Relaxed surfaces of PbThSr2Ir8Ge6Si2 (P4/mmm)

Miller indices refer to the conventional cell with roughly a = 4.2 Å, c = 21.2 Å. A slab's termination, or an adsorbate's site, needn't be the most stable one. Unless it was free, the lattice is the bulk crystal's, which may come from another functional.

A (101) slab (18 Ge, 24 Ir, 3 Pb, 6 Si, 6 Sr and 3 Th atoms), relaxed in r2SCAN with the first 24 atoms held:
60
Lattice="4.1833 0 0 0 21.481 0 0 0 28.4153" pbc="T T F"
Ge 2.092 0.1 11.913
Ir 2.092 11.914 12.126
Ir 0 1.373 12.166
Ge 0 13.287 12.399
Sr 2.092 3.999 12.687
Ge 0 15.997 12.937
Ir 0 6.715 13.227
Ir 2.092 17.256 13.187
Si 2.092 7.86 13.454
Pb 0 19.852 13.702
Si 2.092 10.363 13.951
Ir 2.092 0.966 14.218
Ir 0 11.507 14.178
Ge 0 2.225 14.468
Sr 2.092 14.224 14.717
Ge 0 4.935 15.006
Ir 0 16.849 15.239
Ir 2.092 6.308 15.278
Ge 2.092 18.122 15.491
Th 0 8.704 15.754
Ge 2.092 20.767 16.016
Ir 2.092 11.1 16.23
Ir 0 0.559 16.269
Ge 0 12.472 16.502
Ge 2.092 1.76 7.36
Ir 0 1.835 8.251
Sr 2.092 4.961 8.535
Pb 0 20.461 8.573
Ge 0 17.45 8.695
Si 2.092 8.547 9.172
Ir 2.092 18.556 9.206
Ir 0 7.562 9.36
Si 2.092 11.289 9.701
Ir 2.092 1.802 10.138
Ir 0 12.168 10.236
Sr 2.092 15.106 10.307
Ge 0 3.019 10.371
Ge 0 5.723 10.942
Ir 2.092 7.034 11.233
Ir 0 17.718 11.166
Th 0 9.548 11.413
Ge 2.092 19.031 11.5
Ge 0 15.188 17.047
Sr 2.092 3.114 17.21
Ir 2.092 16.402 17.237
Ir 0 5.999 17.304
Si 2.092 7.104 17.466
Si 2.092 9.523 17.942
Ir 0 10.618 18.219
Ir 2.092 21.274 18.297
Ge 0 0.897 18.763
Pb 0 19.368 18.86
Sr 2.092 13.276 19.099
Ir 0 16.516 19.096
Ir 2.092 5.745 19.304
Ge 0 4.626 19.584
Th 0 7.838 20.043
Ge 2.092 16.621 19.988
Ir 2.092 10.033 20.16
Ge 0 10.97 20.855

A (113) slab (24 Ge, 32 Ir, 4 Pb, 8 Si, 8 Sr and 4 Th atoms), relaxed in r2SCAN with the first 33 atoms held:
80
Lattice="5.9161 0 0 2.958 22.8623 0 0 0 27.0478" pbc="T T F"
Si 2.958 8.533 11.404
Ir 4.437 12.534 11.484
Ir 7.395 12.534 11.484
Ge 2.958 16.944 11.737
Th 5.916 9.709 11.899
Ge 2.958 2.473 12.061
Ir 1.479 6.884 12.314
Ir 4.437 6.884 12.314
Si 2.958 10.885 12.394
Sr 5.916 3.757 12.602
Ge 5.916 19.323 12.739
Ir 1.479 0.716 12.926
Ir 4.437 0.716 12.926
Ge 2.958 5.02 13.134
Pb 2.958 20.566 13.262
Ge 5.916 13.25 13.39
Ir 4.437 17.553 13.598
Ir 7.395 17.553 13.598
Ge 5.916 21.808 13.786
Sr 2.958 14.512 13.922
Si 5.916 7.385 14.13
Ir 1.479 11.386 14.21
Ir 4.437 11.386 14.21
Ge 5.916 15.796 14.463
Th 2.958 8.561 14.625
Ge 5.916 1.325 14.788
Ir 1.479 5.735 15.04
Ir 4.437 5.735 15.04
Si 5.916 9.737 15.121
Sr 2.958 2.609 15.328
Ge 2.958 18.175 15.465
Ir 4.437 22.43 15.652
Ir 7.395 22.43 15.652
Pb 2.958 20.747 6.404
Ge 5.917 15.437 7.86
Sr 2.959 17.034 8.238
Ir 4.582 20.19 8.463
Ir 7.251 20.19 8.463
Si 5.916 9.833 8.681
Pb 5.916 22.605 8.74
Ir 4.454 13.853 8.923
Ir 7.379 13.852 8.922
Ge 5.916 18.198 8.937
Th 2.958 11.128 9.101
Ge 5.916 3.233 9.208
Si 5.916 12.156 9.621
Sr 2.958 4.982 9.678
Ir 1.445 8.297 9.666
Ir 4.471 8.297 9.666
Ir 1.572 1.753 10.207
Ir 4.345 1.753 10.206
Ge 2.958 20.585 10.163
Ge 5.916 6.377 10.324
Ge 2.958 14.453 10.698
Ir 4.435 18.702 10.879
Ir 7.397 18.701 10.879
Ge 5.916 0.09 11.045
Sr 5.916 15.698 11.182
Ge 5.916 3.831 15.821
Pb 5.917 19.208 15.981
Ge 2.959 11.92 16.192
Ir 4.421 16.371 16.333
Ir 7.411 16.37 16.333
Ge 2.958 20.565 16.436
Ir 1.526 9.976 16.849
Ir 4.391 9.976 16.85
Si 2.958 6.135 16.895
Sr 5.916 13.211 16.856
Ge 2.959 14.755 17.325
Th 5.917 7.181 17.419
Ge 2.958 0.153 17.584
Ir 1.495 4.44 17.596
Ir 4.422 4.441 17.597
Si 2.958 8.439 17.855
Ge 5.917 17.012 18.143
Ir 4.304 21.311 18.254
Ir 7.528 21.311 18.254
Sr 5.916 1.431 18.41
Ge 2.958 2.856 18.664
Ge 5.915 19.755 19.1

A (001) slab (6 Ge, 8 Ir, 1 Pb, 2 Si, 2 Sr and 1 Th atoms), relaxed in r2SCAN with the first 10 atoms held:
20
Lattice="4.1833 0 0 0 4.1833 0 0 0 35.3415" pbc="T T F"
Sr 2.092 2.092 13.133
Ge 0 0 14.503
Ir 2.092 0 15.902
Ir 0 2.092 15.902
Si 2.092 2.092 17.069
Th 0 0 18.345
Si 2.092 2.092 19.621
Ir 2.092 0 20.788
Ir 0 2.092 20.788
Ge 0 0 22.187
Pb 0 0 8.055
Ge 2.092 2.092 8.999
Ir 2.092 0 10.391
Ir 0 2.092 10.391
Ge 0 0 11.706
Sr 2.092 2.092 23.548
Ge 0 0 24.918
Ir 2.092 0 26.152
Ir 0 2.092 26.152
Ge 2.092 2.092 27.43

A (102) slab (18 Ge, 24 Ir, 3 Pb, 6 Si, 6 Sr and 3 Th atoms), relaxed in r2SCAN:
60
Lattice="4.1833 0 0 0 22.6701 0 0 0 26.3421" pbc="T T F"
Ge 2.092 22.479 7.511
Ge 0 5.47 7.7
Si 2.092 10.978 7.763
Ge 0 16.625 7.811
Pb 0 19.579 8.208
Ir 0 22.403 8.409
Ir 0 11.167 8.489
Ir 2.092 17.626 8.515
Ir 2.092 6.248 8.581
Sr 2.092 2.86 8.966
Sr 2.092 14.08 8.969
Th 0 8.336 9.101
Ir 2.092 10.588 10.334
Ir 0 16.439 10.29
Ir 2.092 22.07 10.257
Ir 0 5.331 10.369
Ge 0 0.551 10.697
Ge 0 11.834 10.841
Si 2.092 6.346 10.874
Ge 2.092 17.663 10.86
Ge 0 3.159 11.633
Ge 0 14.396 11.672
Ge 2.092 20.132 11.718
Si 2.092 8.723 11.77
Ir 2.092 4.392 12.201
Ir 0 9.766 12.235
Ir 2.092 15.573 12.16
Ir 0 21.269 12.23
Sr 2.092 1.07 13.109
Th 0 6.703 13.171
Sr 2.092 12.337 13.233
Pb 0 18.038 13.171
Ir 0 3.64 14.107
Ir 2.092 9.014 14.141
Ir 0 14.807 14.112
Ir 2.092 20.504 14.182
Si 2.092 4.684 14.572
Ge 2.092 15.944 14.624
Ge 0 10.248 14.71
Ge 0 21.681 14.67
Ge 0 1.572 15.501
Si 2.092 7.061 15.468
Ge 2.092 18.414 15.482
Ge 0 12.856 15.645
Ir 2.092 2.819 16.009
Ir 0 8.076 15.973
Ir 2.092 14.007 16.085
Ir 0 19.638 16.052
Th 0 5.071 17.241
Sr 2.092 10.547 17.376
Sr 2.092 21.997 17.373
Ir 2.092 7.158 17.761
Ir 2.092 18.451 17.827
Ir 0 2.24 17.853
Ir 0 13.674 17.933
Pb 0 16.498 18.135
Ge 0 19.452 18.531
Si 2.092 2.429 18.579
Ge 0 7.936 18.642
Ge 2.092 13.598 18.831

A (201) slab (30 Ge, 40 Ir, 5 Pb, 10 Si, 10 Sr and 5 Th atoms), relaxed in r2SCAN with the first 38 atoms held:
100
Lattice="4.1833 0 0 0 42.3466 0 0 0 25.8939" pbc="T T F"
Si 2.092 11.547 11.058
Ir 0 12.708 11.173
Ir 2.092 33.881 11.173
Ge 0 35.273 11.312
Sr 2.092 15.463 11.447
Ge 0 38.023 11.585
Ir 0 18.127 11.711
Ir 2.092 39.3 11.711
Ge 2.092 19.418 11.84
Pb 0 41.933 11.973
Ge 2.092 22.102 12.106
Ir 2.092 2.22 12.234
Ir 0 23.393 12.234
Ge 0 3.497 12.361
Sr 2.092 26.057 12.499
Ge 0 6.247 12.634
Ir 2.092 7.639 12.772
Ir 0 28.813 12.772
Si 2.092 29.974 12.887
Th 0 10.07 13.014
Si 2.092 32.513 13.14
Ir 2.092 12.501 13.255
Ir 0 33.674 13.255
Ge 0 13.893 13.393
Sr 2.092 36.43 13.528
Ge 0 16.643 13.666
Ir 2.092 17.92 13.793
Ir 0 39.093 13.793
Ge 2.092 40.385 13.921
Pb 0 20.553 14.054
Ge 2.092 0.722 14.187
Ir 0 2.013 14.316
Ir 2.092 23.187 14.316
Ge 0 24.464 14.442
Sr 2.092 4.677 14.58
Ge 0 27.213 14.715
Ir 0 7.433 14.854
Ir 2.092 28.606 14.854
Pb 0 1.181 6.892
Ge 2.092 23.198 7.439
Ge 0 3.803 8.038
Ir 2.092 2.614 8.188
Ge 0 7.371 8.174
Ir 0 23.362 8.321
Sr 2.092 26.6 8.302
Th 0 10.591 8.648
Si 2.092 30.255 8.572
Ir 2.092 8.362 8.745
Ge 0 13.883 8.811
Ir 0 29.282 8.836
Si 2.092 33.01 8.835
Pb 0 20.507 8.853
Ir 2.092 12.791 9.159
Ge 0 17.49 9.297
Ir 0 33.955 9.262
Sr 2.092 37.015 9.263
Ge 2.092 40.702 9.373
Ir 2.092 18.657 9.63
Ir 0 39.732 9.877
Ge 2.092 1.071 10.013
Sr 2.092 5.245 10.094
Ir 0 2.428 10.164
Ir 2.092 23.59 10.17
Ge 0 24.826 10.272
Ge 0 27.614 10.595
Ir 0 7.96 10.739
Th 0 31.454 10.711
Ir 2.092 28.936 10.752
Si 2.092 9.078 10.913
Si 2.092 8.575 14.894
Si 2.092 11.034 15.084
Ir 0 12.148 15.303
Th 0 31.005 15.27
Ir 2.092 33.51 15.277
Ge 0 34.83 15.42
Ge 0 37.488 15.657
Ir 0 17.787 15.835
Ir 2.092 38.791 15.887
Sr 2.092 14.791 16.005
Ge 2.092 19.092 16.054
Ir 2.092 2.076 16.194
Ir 0 22.782 16.151
Pb 0 40.899 16.445
Ge 2.092 21.765 16.64
Ge 0 3.07 16.734
Ir 2.092 7.216 16.772
Sr 2.092 25.46 16.788
Ir 0 28.51 16.77
Ge 0 6.031 17.095
Si 2.092 29.468 17.19
Ir 0 33.139 17.17
Ir 2.092 11.515 17.296
Th 0 9.323 17.408
Si 2.092 32.169 17.448
Ir 2.092 17.248 17.592
Ge 0 12.513 17.892
Sr 2.092 35.657 17.876
Ir 0 38.46 17.857
Ge 0 16.7 18.333
Ge 2.092 38.747 18.709

A (100) slab (18 Ge, 24 Ir, 3 Pb, 6 Si, 6 Sr and 3 Th atoms), relaxed in r2SCAN with the first 20 atoms held:
60
Lattice="4.1833 0 0 0 21.0697 0 0 0 26.0783" pbc="T T F"
Pb 0 0 11.993
Ir 2.092 2.646 11.993
Ge 0 3.93 11.993
Ge 0 6.693 11.993
Ir 2.092 8.092 11.993
Th 0 10.535 11.993
Ir 2.092 12.978 11.993
Ge 0 14.377 11.993
Ge 0 17.14 11.993
Ir 2.092 18.424 11.993
Ge 2.092 1.348 14.085
Ir 0 2.646 14.085
Sr 2.092 5.323 14.085
Ir 0 8.092 14.085
Si 2.092 9.259 14.085
Si 2.092 11.811 14.085
Ir 0 12.978 14.085
Sr 2.092 15.747 14.085
Ir 0 18.424 14.085
Ge 2.092 19.722 14.085
Pb 0 0 7.102
Ge 0 7.299 7.441
Ge 0 13.77 7.441
Ge 0 3.25 7.479
Ge 0 17.82 7.479
Th 0 10.535 7.62
Ir 2.092 2.166 7.865
Ir 2.092 8.34 7.931
Ir 2.092 12.729 7.931
Ir 2.092 18.904 7.865
Sr 2.092 5.269 9.432
Sr 2.092 15.8 9.432
Ir 0 2.573 9.911
Ir 0 8.177 9.942
Ir 0 12.893 9.942
Ir 0 18.496 9.911
Ge 2.092 1.253 10.013
Si 2.092 9.298 10.004
Si 2.092 11.772 10.004
Ge 2.092 19.817 10.013
Ge 0 6.657 16.145
Ir 2.092 8.009 16.102
Ir 2.092 13.061 16.102
Ge 0 14.413 16.145
Ir 2.092 2.621 16.192
Ge 0 3.906 16.166
Ge 0 17.163 16.166
Ir 2.092 18.448 16.192
Th 0 10.535 16.39
Pb 0 0 16.495
Ir 0 8.182 18.034
Ir 0 12.888 18.034
Ir 0 2.526 18.129
Ir 0 18.544 18.129
Sr 2.092 5.154 18.422
Si 2.092 9.142 18.356
Si 2.092 11.928 18.356
Sr 2.092 15.916 18.422
Ge 2.092 1.527 18.699
Ge 2.092 19.543 18.699

A (113) slab (24 Ge, 32 Ir, 4 Pb, 8 Si, 8 Sr and 4 Th atoms), relaxed in r2SCAN with the first 30 atoms held:
80
Lattice="5.9161 0 0 2.958 22.8623 0 0 0 26.3962" pbc="T T F"
Sr 5.916 15.661 11.196
Si 2.958 8.533 11.404
Ir 4.437 12.534 11.484
Ir 7.395 12.534 11.484
Ge 2.958 16.944 11.737
Th 5.916 9.709 11.899
Ge 2.958 2.473 12.061
Ir 1.479 6.884 12.314
Ir 4.437 6.884 12.314
Si 2.958 10.885 12.394
Sr 5.916 3.757 12.602
Ge 5.916 19.323 12.739
Ir 1.479 0.716 12.926
Ir 4.437 0.716 12.926
Ge 2.958 5.02 13.134
Pb 2.958 20.566 13.262
Ge 5.916 13.25 13.39
Ir 4.437 17.553 13.598
Ir 7.395 17.553 13.598
Ge 5.916 21.808 13.786
Sr 2.958 14.512 13.922
Si 5.916 7.385 14.13
Ir 1.479 11.386 14.21
Ir 4.437 11.386 14.21
Ge 5.916 15.796 14.463
Th 2.958 8.561 14.625
Ge 5.916 1.325 14.788
Ir 1.479 5.735 15.04
Ir 4.437 5.735 15.04
Si 5.916 9.737 15.121
Pb 2.958 20.674 6.418
Ge 5.916 15.457 7.845
Sr 2.958 17.027 8.183
Ge 2.958 1.66 8.303
Ir 4.648 19.974 8.381
Ir 7.184 19.974 8.381
Si 5.916 9.855 8.654
Ir 4.459 13.863 8.933
Ir 7.373 13.863 8.933
Ge 5.916 17.988 9.033
Th 2.958 11.118 9.098
Ge 5.916 3.674 9.2
Si 5.916 12.16 9.624
Sr 2.958 5.165 9.657
Ir 1.43 8.318 9.673
Ir 4.486 8.318 9.673
Ge 2.958 20.541 10.015
Ir 1.462 2.033 10.167
Ir 4.454 2.033 10.167
Ge 5.916 6.377 10.334
Pb 5.916 22.022 10.305
Ge 2.958 14.45 10.705
Ir 4.421 18.702 10.89
Ir 7.411 18.702 10.89
Ge 5.916 0.207 10.98
Sr 2.958 2.613 15.347
Ge 2.958 18.158 15.497
Ir 4.46 22.473 15.664
Ir 7.372 22.473 15.664
Ge 5.916 3.841 15.83
Ge 2.958 11.93 16.192
Ir 4.406 16.36 16.303
Ir 7.426 16.36 16.303
Ge 2.958 20.577 16.388
Si 2.958 6.16 16.887
Ir 1.524 9.989 16.85
Ir 4.392 9.989 16.85
Sr 5.916 13.209 16.876
Th 5.916 7.211 17.422
Ge 2.958 14.773 17.376
Ge 2.958 0.211 17.602
Ir 1.486 4.482 17.61
Ir 4.43 4.482 17.61
Ge 5.916 17.321 17.834
Si 2.958 8.458 17.863
Ir 4.236 21.436 18.218
Ir 7.596 21.436 18.218
Sr 5.916 1.504 18.44
Ge 2.958 2.935 18.714
Pb 5.916 19.753 19.486

A (112) slab (24 Ge, 32 Ir, 4 Pb, 8 Si, 8 Sr and 4 Th atoms), relaxed in r2SCAN with the first 30 atoms held:
80
Lattice="5.9161 0 0 0 21.8846 0 0 0 26.6675" pbc="T T F"
Si 0 8.972 11.367
Ge 2.958 19.984 11.387
Ir 1.479 15.738 11.731
Ir 4.437 15.738 11.731
Ir 1.479 4.992 11.786
Ir 4.437 4.992 11.786
Ge 0 0.585 12.085
Ge 2.958 11.443 12.061
Sr 0 12.762 12.431
Sr 2.958 1.926 12.461
Ge 0 3.245 12.832
Ge 2.958 14.103 12.808
Ir 1.479 9.696 13.107
Ir 4.437 9.696 13.107
Ir 1.479 20.834 13.162
Ir 4.437 20.834 13.162
Si 2.958 5.715 13.525
Ge 0 16.588 13.506
Th 0 6.944 13.87
Pb 2.958 17.886 13.87
Si 2.958 8.173 14.215
Ge 0 19.184 14.235
Ir 1.479 4.192 14.634
Ir 4.437 4.192 14.634
Ir 1.479 14.939 14.579
Ir 4.437 14.939 14.579
Ge 0 10.643 14.909
Ge 2.958 21.67 14.933
Sr 0 1.126 15.309
Sr 2.958 11.962 15.279
Pb 2.958 16.632 6.684
Ge 0 18.172 7.821
Si 2.958 7.439 7.911
Th 0 8.507 8.335
Ge 0 20.984 8.504
Si 2.958 9.692 8.649
Ir 1.443 16.626 8.931
Ir 4.473 16.626 8.931
Ir 1.527 5.989 9.028
Ir 4.389 5.989 9.028
Ge 0 12.188 9.117
Ge 2.958 1.323 9.161
Sr 2.958 13.624 9.335
Sr 0 2.864 9.366
Ge 2.958 4.107 9.924
Ge 0 14.902 9.92
Ir 1.466 10.529 10.255
Ir 4.451 10.529 10.255
Ir 1.492 21.685 10.3
Ir 4.424 21.685 10.3
Ge 2.958 17.412 10.628
Si 0 6.514 10.722
Pb 0 18.946 10.963
Th 2.958 7.713 11.079
Ge 2.958 2.456 15.702
Ge 0 13.297 15.665
Ir 1.498 8.948 15.901
Ir 4.418 8.948 15.901
Ir 1.46 20.057 16.012
Ir 4.456 20.057 16.012
Si 0 4.915 16.345
Ge 2.958 15.737 16.377
Ge 2.958 18.196 16.779
Si 0 7.338 16.881
Ir 1.456 3.369 17.367
Ir 4.46 3.369 17.367
Ir 1.349 14.259 17.439
Ir 4.567 14.259 17.439
Th 2.958 5.876 17.767
Ge 2.958 9.723 17.834
Ge 0 20.651 17.943
Sr 0 11.158 18.345
Sr 2.958 0.26 18.368
Ir 1.385 7.993 18.577
Ir 4.531 7.993 18.577
Ge 2.958 12.925 18.598
Pb 0 16.643 18.611
Ir 1.603 18.935 18.552
Ir 4.313 18.935 18.552
Ge 0 2.011 18.679

A (111) slab (24 Ge, 32 Ir, 4 Pb, 8 Si, 8 Sr and 4 Th atoms), relaxed in r2SCAN with the first 35 atoms held:
80
Lattice="5.9161 0 0 2.958 21.2764 0 0 0 28.9793" pbc="T T F"
Si 5.916 8.758 12.027
Th 2.958 10.021 12.204
Si 5.916 11.285 12.381
Ir 1.479 2.004 12.572
Ir 4.437 2.004 12.572
Ge 2.958 13.826 12.738
Sr 5.916 15.183 12.929
Ge 2.958 16.562 13.122
Ir 1.479 7.397 13.329
Ir 4.437 7.397 13.329
Ge 5.916 19.119 13.481
Pb 2.958 20.454 13.669
Ge 2.958 0.513 13.856
Ir 4.437 12.235 14.008
Ir 7.395 12.235 14.008
Ge 5.916 3.069 14.215
Sr 2.958 4.448 14.409
Ge 5.916 5.805 14.599
Ir 4.437 17.628 14.765
Ir 7.395 17.628 14.765
Si 2.958 8.346 14.956
Th 5.916 9.61 15.133
Si 2.958 10.874 15.311
Ir 1.479 1.592 15.501
Ir 4.437 1.592 15.501
Ge 5.916 13.415 15.667
Sr 2.958 14.772 15.858
Ge 5.916 16.151 16.052
Ir 1.479 6.985 16.258
Ir 4.437 6.985 16.258
Ge 2.958 18.707 16.411
Pb 5.916 20.043 16.598
Ge 5.916 0.101 16.785
Ir 4.437 11.823 16.938
Ir 7.395 11.823 16.938
Pb 2.958 21.211 7.724
Pb 5.916 21.057 8.883
Ir 4.326 18.837 9.097
Ir 7.506 18.837 9.097
Ir 1.371 1.873 9.676
Ir 4.545 1.873 9.676
Sr 2.958 15.665 9.749
Ge 5.916 13.902 9.765
Ge 5.916 17.181 9.92
Ir 1.548 7.908 10.593
Ir 4.368 7.908 10.593
Ge 2.958 19.546 10.863
Ge 2.958 3.193 10.967
Sr 5.916 4.809 11.011
Ge 5.916 0.69 11.16
Ir 4.441 12.724 11.216
Ir 7.391 12.724 11.216
Ge 2.958 6.228 11.624
Ir 4.501 17.935 11.829
Ir 7.331 17.935 11.829
Ge 2.958 2.687 17.136
Sr 5.916 4.085 17.335
Ge 2.958 5.391 17.548
Ir 4.414 17.162 17.699
Ir 7.418 17.162 17.699
Si 5.916 7.905 17.879
Th 2.958 9.208 18.033
Si 5.916 10.444 18.189
Ir 1.454 1.258 18.434
Ir 4.462 1.258 18.434
Ge 2.958 12.939 18.669
Sr 5.916 14.268 19.033
Ge 2.958 15.848 19.085
Ir 1.461 6.535 19.209
Ir 4.455 6.535 19.209
Ge 5.916 18.229 19.254
Ge 5.916 21.058 19.601
Ir 4.393 11.194 19.805
Ir 7.44 11.194 19.805
Ge 5.916 2.252 20.046
Sr 2.958 3.651 20.42
Ge 5.916 5.129 20.679
Si 2.958 7.589 20.673
Th 5.916 8.782 20.843
Si 2.958 9.908 21.113

A (201) slab (30 Ge, 40 Ir, 5 Pb, 10 Si, 10 Sr and 5 Th atoms), relaxed in r2SCAN with the first 38 atoms held:
100
Lattice="4.1833 0 0 0 42.3466 0 0 0 26.2821" pbc="T T F"
Si 2.092 29.974 11.194
Th 0 10.07 11.32
Si 2.092 32.513 11.446
Ir 2.092 12.501 11.562
Ir 0 33.674 11.562
Ge 0 13.893 11.7
Sr 2.092 36.43 11.835
Ge 0 16.643 11.973
Ir 2.092 17.92 12.1
Ir 0 39.093 12.1
Ge 2.092 40.385 12.228
Pb 0 20.553 12.361
Ge 2.092 0.722 12.494
Ir 0 2.013 12.622
Ir 2.092 23.187 12.622
Ge 0 24.464 12.749
Sr 2.092 4.677 12.887
Ge 0 27.213 13.022
Ir 0 7.433 13.16
Ir 2.092 28.606 13.16
Si 2.092 8.594 13.276
Th 0 31.037 13.402
Si 2.092 11.133 13.528
Ir 0 12.294 13.643
Ir 2.092 33.468 13.643
Ge 0 34.86 13.781
Sr 2.092 15.05 13.917
Ge 0 37.61 14.054
Ir 0 17.714 14.181
Ir 2.092 38.887 14.181
Ge 2.092 19.005 14.309
Pb 0 41.52 14.442
Ge 2.092 21.688 14.576
Ir 2.092 1.807 14.704
Ir 0 22.98 14.704
Ge 0 3.084 14.831
Sr 2.092 25.643 14.968
Ge 0 5.834 15.104
Pb 0 19.912 7.014
Ge 2.092 1.804 7.833
Ge 0 17.135 7.758
Ge 0 24.359 8.046
Ir 2.092 18.31 8.071
Ge 0 28.404 8.426
Ir 0 1.968 8.714
Sr 2.092 5.212 8.692
Ir 2.092 23.772 8.75
Si 2.092 8.918 9.05
Ir 2.092 29.382 9.027
Th 0 31.599 9.015
Ge 0 34.886 9.215
Pb 0 41.455 9.241
Ir 0 7.915 9.256
Si 2.092 11.537 9.28
Sr 2.092 15.282 9.408
Ir 2.092 33.794 9.563
Ir 0 12.488 9.691
Ge 0 38.435 9.693
Ir 2.092 39.609 10.019
Ir 0 18.164 10.067
Ge 2.092 19.462 10.149
Ge 2.092 22.051 10.403
Sr 2.092 26.238 10.401
Ir 2.092 2.211 10.559
Ir 0 23.306 10.563
Ge 0 3.443 10.66
Ge 0 6.224 10.983
Ir 2.092 7.543 11.15
Ir 0 28.886 11.071
Ir 2.092 7.168 15.185
Ir 0 28.486 15.191
Si 2.092 29.6 15.263
Si 2.092 32.051 15.489
Th 0 9.607 15.695
Ir 2.092 12.13 15.661
Ir 0 33.173 15.687
Ge 0 13.454 15.815
Ge 0 16.108 16.054
Ir 0 38.898 16.082
Ir 2.092 17.411 16.27
Sr 2.092 36.139 16.387
Ir 0 1.448 16.58
Ir 2.092 23.069 16.567
Ge 2.092 39.854 16.729
Pb 0 19.509 16.837
Ge 2.092 0.36 17.005
Ir 0 7.124 17.144
Ge 0 24.011 17.141
Ir 2.092 28.279 17.147
Sr 2.092 4.055 17.189
Ge 0 27.132 17.492
Si 2.092 8.049 17.561
Ir 0 11.753 17.554
Th 0 30.438 17.739
Ir 2.092 32.651 17.672
Si 2.092 10.786 17.834
Sr 2.092 14.28 18.262
Ir 0 17.079 18.255
Ge 0 33.643 18.264
Ge 2.092 17.368 19.107
